Relaxed point defects in EuInN (Cmcm)

Each is one defect in a periodic cell, named by the atoms that it adds and removes. Nearby atoms may have rearranged, and its site needn't be the most stable one. Unless it was free, the lattice is the bulk crystal's, which may come from another functional.

One N vacancy (Eu20In20N19, net moment 140.2 μB), relaxed in r2SCAN:
59
Lattice="0 0 10.5876 -8.7225 -6.1982 0 17.445 0 0" pbc="T T T"
Eu -1.81 -4.081 1.323
Eu 1.81 -4.081 1.323
Eu -5.241 -3.992 1.323
Eu 5.241 -3.992 1.323
Eu 8.722 -4.035 1.323
N 3.527 -2.301 1.323
N 6.989 -2.299 1.323
N 10.456 -2.299 1.323
N 13.918 -2.301 1.323
In 1.701 -0.818 1.323
In 5.221 -0.789 1.323
In 8.722 -0.81 1.323
In 12.224 -0.789 1.323
In 15.744 -0.818 1.323
In -6.961 -5.466 3.945
In 6.961 -5.466 3.945
Eu 3.471 -2.251 3.945
Eu 13.974 -2.251 3.945
In -3.502 -5.466 3.977
In 0 -5.466 3.953
In 3.502 -5.466 3.977
N -1.746 -3.976 3.973
N 1.746 -3.976 3.973
N 8.722 -3.978 3.966
N -5.229 -3.949 3.982
N 5.229 -3.949 3.982
Eu 0 -2.262 4.037
Eu 6.981 -2.258 3.964
Eu 10.464 -2.258 3.964
Eu -5.229 -3.973 6.617
Eu -1.758 -3.996 6.617
Eu 1.758 -3.996 6.617
Eu 5.229 -3.973 6.617
Eu 8.722 -3.996 6.617
N 0 -2.269 6.617
N 3.489 -2.264 6.617
N 6.979 -2.275 6.617
N 10.466 -2.275 6.617
N 13.956 -2.264 6.617
In 1.761 -0.763 6.617
In 5.234 -0.776 6.617
In 8.722 -0.776 6.617
In 12.211 -0.776 6.617
In 15.684 -0.763 6.617
Eu 0 -2.262 9.198
In -6.961 -5.466 9.289
In -3.502 -5.466 9.258
In 0 -5.466 9.281
In 3.502 -5.466 9.258
In 6.961 -5.466 9.289
N -1.746 -3.976 9.262
N 1.746 -3.976 9.262
N 8.722 -3.978 9.268
N -5.229 -3.949 9.252
N 5.229 -3.949 9.252
Eu 3.471 -2.251 9.289
Eu 6.981 -2.258 9.27
Eu 10.464 -2.258 9.27
Eu 13.974 -2.251 9.289
